Relaxed structures from a DFT study of N2 adsorbed on W(110), with half a layer of O in threefold hollows (2×1)

They can include metastable forms and reference structures, such as a clean host or a free molecule. Learned potentials proposed many of the starting structures, and made any amorphous part.

A slab (N2O8W64), relaxed in r2SCAN+rVV10 with the first 32 atoms held:
74
Lattice="10.9511 0 0 -3.6504 10.3248 0 0 0 25" pbc="T T F"
W 0.913 1.291 5
W 3.65 1.291 5
W 6.388 1.291 5
W 9.126 1.291 5
W 0 3.872 5
W 2.738 3.872 5
W 5.476 3.872 5
W 8.213 3.872 5
W -0.913 6.453 5
W 1.825 6.453 5
W 4.563 6.453 5
W 7.301 6.453 5
W -1.825 9.034 5
W 0.913 9.034 5
W 3.65 9.034 5
W 6.388 9.034 5
W 0 0 7.235
W 2.738 0 7.235
W 5.476 0 7.235
W 8.213 0 7.235
W -0.913 2.581 7.235
W 1.825 2.581 7.235
W 4.563 2.581 7.235
W 7.301 2.581 7.235
W -1.825 5.162 7.235
W 0.913 5.162 7.235
W 3.65 5.162 7.235
W 6.388 5.162 7.235
W -2.738 7.744 7.235
W 0 7.744 7.235
W 2.738 7.744 7.235
W 5.476 7.744 7.235
W 0.902 1.298 9.493
W 3.639 1.303 9.471
W 6.367 1.31 9.511
W 9.106 1.298 9.457
W -0.009 3.881 9.493
W 2.734 3.876 9.47
W 5.476 3.888 9.491
W 8.196 3.884 9.456
W -0.922 6.462 9.496
W 1.808 6.462 9.457
W 4.555 6.466 9.498
W 7.286 6.476 9.451
W -1.833 9.044 9.495
W 0.896 9.043 9.46
W 3.636 9.044 9.502
W 6.368 9.048 9.46
W 5.377 0.074 11.672
W 10.842 0.079 11.659
W 1.791 2.546 11.688
W 7.311 2.552 11.708
W 9.923 2.663 11.657
W 0.929 5.135 11.713
W 6.405 5.133 11.694
W 3.557 5.249 11.652
W 9.034 5.247 11.652
W 0.018 7.714 11.713
W 5.488 7.718 11.715
W 2.638 7.824 11.666
W 8.113 7.825 11.658
W -0.91 10.286 11.704
W 4.574 10.295 11.716
W 4.417 2.621 11.781
O 4.991 6.066 12.846
O -1.408 8.638 12.85
O 1.342 0.893 12.854
O 6.816 0.897 12.865
O 0.417 3.483 12.854
O 6.025 3.546 12.88
O -0.494 6.066 12.852
O 4.063 8.643 12.859
N 3.906 2.405 13.834
N 3.681 2.335 14.917

A slab (N2O8W64), relaxed in r2SCAN+rVV10 with the first 32 atoms held:
74
Lattice="10.9511 0 0 -3.6504 10.3248 0 0 0 25" pbc="T T F"
W 0.913 1.291 5
W 3.65 1.291 5
W 6.388 1.291 5
W 9.126 1.291 5
W 0 3.872 5
W 2.738 3.872 5
W 5.476 3.872 5
W 8.213 3.872 5
W -0.913 6.453 5
W 1.825 6.453 5
W 4.563 6.453 5
W 7.301 6.453 5
W -1.825 9.034 5
W 0.913 9.034 5
W 3.65 9.034 5
W 6.388 9.034 5
W 0 0 7.235
W 2.738 0 7.235
W 5.476 0 7.235
W 8.213 0 7.235
W -0.913 2.581 7.235
W 1.825 2.581 7.235
W 4.563 2.581 7.235
W 7.301 2.581 7.235
W -1.825 5.162 7.235
W 0.913 5.162 7.235
W 3.65 5.162 7.235
W 6.388 5.162 7.235
W -2.738 7.744 7.235
W 0 7.744 7.235
W 2.738 7.744 7.235
W 5.476 7.744 7.235
W 0.903 1.3 9.497
W 3.632 1.3 9.458
W 6.38 1.304 9.498
W 9.111 1.314 9.452
W -0.008 3.881 9.496
W 2.72 3.881 9.46
W 5.461 3.882 9.502
W 8.193 3.886 9.461
W -0.923 6.461 9.494
W 1.813 6.466 9.471
W 4.542 6.473 9.511
W 7.28 6.461 9.457
W -1.834 9.043 9.494
W 0.909 9.039 9.471
W 6.371 9.047 9.456
W 3.651 9.051 9.493
W 5.382 0.086 11.653
W 10.86 0.085 11.653
W 1.843 2.552 11.715
W 7.313 2.556 11.717
W 4.463 2.662 11.667
W 9.938 2.663 11.66
W 0.915 5.123 11.705
W 6.399 5.134 11.717
W 3.552 5.237 11.672
W 9.017 5.242 11.66
W -0.033 7.708 11.69
W 5.486 7.716 11.71
W 8.099 7.825 11.658
W -0.896 10.297 11.715
W 4.579 10.296 11.696
W 2.593 7.784 11.781
O 6.816 0.904 12.848
O 1.331 0.903 12.853
O 0.417 3.476 12.852
O 5.888 3.481 12.86
O -0.483 6.056 12.856
O 4.99 6.06 12.866
O -1.408 8.645 12.855
O 4.2 8.708 12.881
N 2.084 7.566 13.834
N 1.861 7.493 14.918

A slab (N2O8W64), relaxed in r2SCAN+rVV10 with the first 32 atoms held:
74
Lattice="10.9511 0 0 -3.6504 10.3248 0 0 0 25" pbc="T T F"
W 0.913 1.291 5
W 3.65 1.291 5
W 6.388 1.291 5
W 9.126 1.291 5
W 0 3.872 5
W 2.738 3.872 5
W 5.476 3.872 5
W 8.213 3.872 5
W -0.913 6.453 5
W 1.825 6.453 5
W 4.563 6.453 5
W 7.301 6.453 5
W -1.825 9.034 5
W 0.913 9.034 5
W 3.65 9.034 5
W 6.388 9.034 5
W 0 0 7.235
W 2.738 0 7.235
W 5.476 0 7.235
W 8.213 0 7.235
W -0.913 2.581 7.235
W 1.825 2.581 7.235
W 4.563 2.581 7.235
W 7.301 2.581 7.235
W -1.825 5.162 7.235
W 0.913 5.162 7.235
W 3.65 5.162 7.235
W 6.388 5.162 7.235
W -2.738 7.744 7.235
W 0 7.744 7.235
W 2.738 7.744 7.235
W 5.476 7.744 7.235
W 1.812 6.464 9.447
W 0.882 9.034 9.44
W 0.893 1.315 9.521
W 3.632 1.297 9.454
W 6.386 1.288 9.509
W 9.112 1.312 9.514
W 0.022 3.909 9.459
W 2.733 3.885 9.451
W 5.476 3.868 9.496
W 8.209 3.871 9.483
W 4.56 6.45 9.495
W -0.927 6.471 9.497
W 7.287 6.462 9.468
W 3.627 9.023 9.47
W 6.361 9.044 9.476
W -1.853 9.055 9.504
W 5.363 0.056 11.646
W 4.489 2.655 11.648
W 2.623 7.798 11.631
W 10.845 0.072 11.741
W 1.878 2.572 11.711
W -0.906 2.8 11.683
W 6.434 5.112 11.723
W 0.951 5.164 11.698
W 3.579 5.228 11.659
W 9.073 5.276 11.662
W 0.015 7.735 11.711
W 5.482 7.692 11.711
W 8.116 7.867 11.679
W 4.5 10.189 11.733
W -0.921 10.294 11.703
W 7.351 2.546 11.816
O 5.006 6.032 12.848
O 6.68 0.792 12.876
O 1.396 0.942 12.869
O 5.894 3.469 12.874
O 0.576 3.555 12.902
O -0.473 6.09 12.857
O 4.045 8.548 12.879
O -1.387 8.649 12.874
N 9.433 0.909 12.989
N 8.879 2.134 13.144

A slab (N2O8W64), relaxed in r2SCAN+rVV10 with the first 32 atoms held:
74
Lattice="10.9511 0 0 -3.6504 10.3248 0 0 0 25" pbc="T T F"
W 0.913 1.291 5
W 3.65 1.291 5
W 6.388 1.291 5
W 9.126 1.291 5
W 0 3.872 5
W 2.738 3.872 5
W 5.476 3.872 5
W 8.213 3.872 5
W -0.913 6.453 5
W 1.825 6.453 5
W 4.563 6.453 5
W 7.301 6.453 5
W -1.825 9.034 5
W 0.913 9.034 5
W 3.65 9.034 5
W 6.388 9.034 5
W 0 0 7.235
W 2.738 0 7.235
W 5.476 0 7.235
W 8.213 0 7.235
W -0.913 2.581 7.235
W 1.825 2.581 7.235
W 4.563 2.581 7.235
W 7.301 2.581 7.235
W -1.825 5.162 7.235
W 0.913 5.162 7.235
W 3.65 5.162 7.235
W 6.388 5.162 7.235
W -2.738 7.744 7.235
W 0 7.744 7.235
W 2.738 7.744 7.235
W 5.476 7.744 7.235
W 0.903 1.3 9.499
W 3.632 1.301 9.46
W 6.379 1.3 9.5
W 9.108 1.302 9.462
W -0.01 3.881 9.499
W 2.72 3.883 9.461
W 5.466 3.882 9.499
W 8.195 3.883 9.461
W -0.922 6.463 9.499
W 1.807 6.464 9.461
W 4.553 6.462 9.501
W 7.283 6.464 9.461
W -1.835 9.044 9.499
W 0.895 9.046 9.461
W 3.641 9.044 9.499
W 6.37 9.046 9.461
W 5.377 0.084 11.664
W 10.853 0.084 11.664
W 1.841 2.557 11.715
W 7.316 2.557 11.718
W 4.465 2.664 11.66
W 9.94 2.665 11.664
W 0.926 5.138 11.715
W 6.404 5.138 11.716
W 3.55 5.245 11.665
W 9.026 5.246 11.663
W 0.016 7.719 11.717
W 5.492 7.72 11.716
W 2.64 7.828 11.662
W 8.115 7.827 11.663
W -0.897 10.3 11.717
W 4.578 10.301 11.717
O 1.335 0.909 12.855
O 6.809 0.908 12.857
O 0.426 3.49 12.856
O 5.894 3.488 12.857
O -0.491 6.07 12.855
O 4.988 6.074 12.855
O -1.404 8.652 12.856
O 4.072 8.652 12.856
N 3.353 4.5 15.057
N 4.148 4.212 15.749

A slab (N2O8W64), relaxed in rev-vdW-DF2 with the first 32 atoms held:
74
Lattice="10.9873 0 0 -3.6624 10.3589 0 0 0 25.0825" pbc="T T F"
W 0.916 1.295 5.017
W 3.662 1.295 5.017
W 6.409 1.295 5.017
W 9.156 1.295 5.017
W 0 3.885 5.017
W 2.747 3.885 5.017
W 5.494 3.885 5.017
W 8.24 3.885 5.017
W -0.916 6.474 5.017
W 1.831 6.474 5.017
W 4.578 6.474 5.017
W 7.325 6.474 5.017
W -1.831 9.064 5.017
W 0.916 9.064 5.017
W 3.662 9.064 5.017
W 6.409 9.064 5.017
W 0 0 7.259
W 2.747 0 7.259
W 5.494 0 7.259
W 8.24 0 7.259
W -0.916 2.59 7.259
W 1.831 2.59 7.259
W 4.578 2.59 7.259
W 7.325 2.59 7.259
W -1.831 5.179 7.259
W 0.916 5.179 7.259
W 3.662 5.179 7.259
W 6.409 5.179 7.259
W -2.747 7.77 7.259
W 0 7.77 7.259
W 2.747 7.77 7.259
W 5.494 7.77 7.259
W 0.905 1.304 9.526
W 3.644 1.306 9.487
W 6.399 1.308 9.528
W 9.14 1.32 9.48
W -0.009 3.894 9.525
W 2.728 3.894 9.489
W 5.477 3.894 9.532
W 8.219 3.9 9.489
W -0.927 6.481 9.522
W 1.818 6.489 9.5
W 4.556 6.495 9.54
W 7.303 6.484 9.485
W -1.841 9.073 9.524
W 0.912 9.07 9.5
W 3.661 9.079 9.522
W 6.392 9.079 9.485
W 5.396 0.091 11.691
W 10.891 0.093 11.69
W 1.844 2.565 11.747
W 7.331 2.569 11.748
W 4.473 2.676 11.705
W 9.966 2.678 11.696
W 0.912 5.146 11.739
W 6.414 5.156 11.748
W 3.559 5.259 11.708
W 9.042 5.266 11.696
W -0.039 7.737 11.722
W 5.497 7.746 11.741
W 8.12 7.858 11.696
W -0.904 10.335 11.747
W 4.589 10.335 11.726
W 2.596 7.811 11.824
O 1.339 0.91 12.897
O 6.84 0.912 12.892
O 0.42 3.492 12.896
O 5.911 3.498 12.904
O -0.489 6.079 12.9
O 5.009 6.085 12.909
O -1.412 8.678 12.899
O 4.216 8.746 12.925
N 2.095 7.585 13.873
N 1.883 7.512 14.968

A slab (N2O8W64), relaxed in vdW-DF2 with the first 32 atoms held:
74
Lattice="11.2424 0 0 -3.7475 10.5994 0 0 0 25.665" pbc="T T F"
W 0.937 1.325 5.133
W 3.747 1.325 5.133
W 6.558 1.325 5.133
W 9.369 1.325 5.133
W 0 3.975 5.133
W 2.811 3.975 5.133
W 5.622 3.975 5.133
W 8.431 3.975 5.133
W -0.937 6.625 5.133
W 1.873 6.625 5.133
W 4.684 6.625 5.133
W 7.495 6.625 5.133
W -1.874 9.274 5.133
W 0.937 9.274 5.133
W 3.747 9.274 5.133
W 6.558 9.274 5.133
W 0 0 7.428
W 2.811 0 7.428
W 5.622 0 7.428
W 8.431 0 7.428
W -0.937 2.65 7.428
W 1.873 2.65 7.428
W 4.684 2.65 7.428
W 7.495 2.65 7.428
W -1.874 5.299 7.428
W 0.937 5.299 7.428
W 3.747 5.299 7.428
W 6.558 5.299 7.428
W -2.811 7.95 7.428
W 0 7.95 7.428
W 2.811 7.95 7.428
W 5.622 7.95 7.428
W 3.73 1.336 9.709
W 9.352 1.351 9.7
W -0.006 3.986 9.75
W 2.791 3.984 9.71
W 8.41 3.991 9.711
W -0.946 6.633 9.747
W 1.861 6.642 9.724
W 7.472 6.635 9.707
W -1.882 9.284 9.747
W 0.934 9.282 9.721
W 6.54 9.29 9.706
W 0.929 1.335 9.751
W 6.552 1.338 9.753
W 5.607 3.985 9.757
W 4.665 6.645 9.764
W 3.746 9.288 9.753
W 5.512 0.089 11.969
W 11.136 0.097 11.961
W 1.905 2.615 12.025
W 7.52 2.621 12.026
W 4.568 2.737 11.979
W 10.187 2.74 11.969
W 0.949 5.253 12.015
W 6.58 5.267 12.027
W 3.63 5.376 11.978
W 9.242 5.388 11.97
W -0.022 7.906 11.999
W 5.645 7.917 12.017
W 8.299 8.038 11.969
W -0.905 10.566 12.024
W 4.717 10.571 12.004
W 2.638 7.991 12.098
O 1.375 0.919 13.177
O 7.001 0.923 13.172
O 0.433 3.56 13.175
O 6.05 3.566 13.184
O -0.497 6.208 13.18
O 5.123 6.215 13.187
O -1.441 8.866 13.177
O 4.325 8.947 13.199
N 2.24 7.715 14.282
N 2.078 7.63 15.38

A slab (N2O8W64), relaxed in RPBE with the first 32 atoms held:
74
Lattice="11.0749 0 0 -3.6916 10.4415 0 0 0 25.2825" pbc="T T F"
W 0.923 1.306 5.056
W 3.691 1.306 5.056
W 6.46 1.306 5.056
W 9.229 1.306 5.056
W 0 3.916 5.056
W 2.769 3.916 5.056
W 5.538 3.916 5.056
W 8.306 3.916 5.056
W -0.923 6.526 5.056
W 1.846 6.526 5.056
W 4.615 6.526 5.056
W 7.383 6.526 5.056
W -1.846 9.136 5.056
W 0.923 9.136 5.056
W 3.691 9.136 5.056
W 6.46 9.136 5.056
W 0 0 7.317
W 2.769 0 7.317
W 5.538 0 7.317
W 8.306 0 7.317
W -0.923 2.61 7.317
W 1.846 2.61 7.317
W 4.615 2.61 7.317
W 7.384 2.61 7.317
W -1.846 5.22 7.317
W 0.923 5.22 7.317
W 3.691 5.22 7.317
W 6.46 5.22 7.317
W -2.769 7.831 7.317
W 0 7.831 7.317
W 2.769 7.831 7.317
W 5.538 7.831 7.317
W 0.913 1.315 9.603
W 3.674 1.316 9.564
W 6.451 1.318 9.605
W 9.213 1.33 9.557
W -0.009 3.926 9.602
W 2.75 3.925 9.567
W 5.522 3.925 9.608
W 8.285 3.93 9.565
W -0.934 6.534 9.599
W 1.833 6.541 9.581
W 4.593 6.547 9.617
W 7.361 6.535 9.562
W -1.855 9.146 9.599
W 0.92 9.142 9.58
W 3.69 9.151 9.603
W 6.442 9.151 9.562
W 5.443 0.092 11.782
W 10.982 0.094 11.777
W 1.86 2.582 11.841
W 7.391 2.586 11.841
W 4.513 2.697 11.794
W 10.048 2.699 11.784
W 0.918 5.183 11.833
W 6.466 5.193 11.841
W 3.59 5.303 11.798
W 9.117 5.307 11.782
W -0.038 7.794 11.819
W 5.545 7.806 11.834
W 8.188 7.92 11.782
W -0.91 10.415 11.839
W 4.629 10.415 11.821
W 2.616 7.872 11.927
O 1.357 0.909 13.002
O 6.902 0.914 12.997
O 0.429 3.51 13.001
O 5.963 3.517 13.009
O -0.491 6.116 13.004
O 5.059 6.125 13.014
O -1.417 8.739 13.003
O 4.274 8.817 13.034
N 2.146 7.649 14.018
N 1.953 7.579 15.121
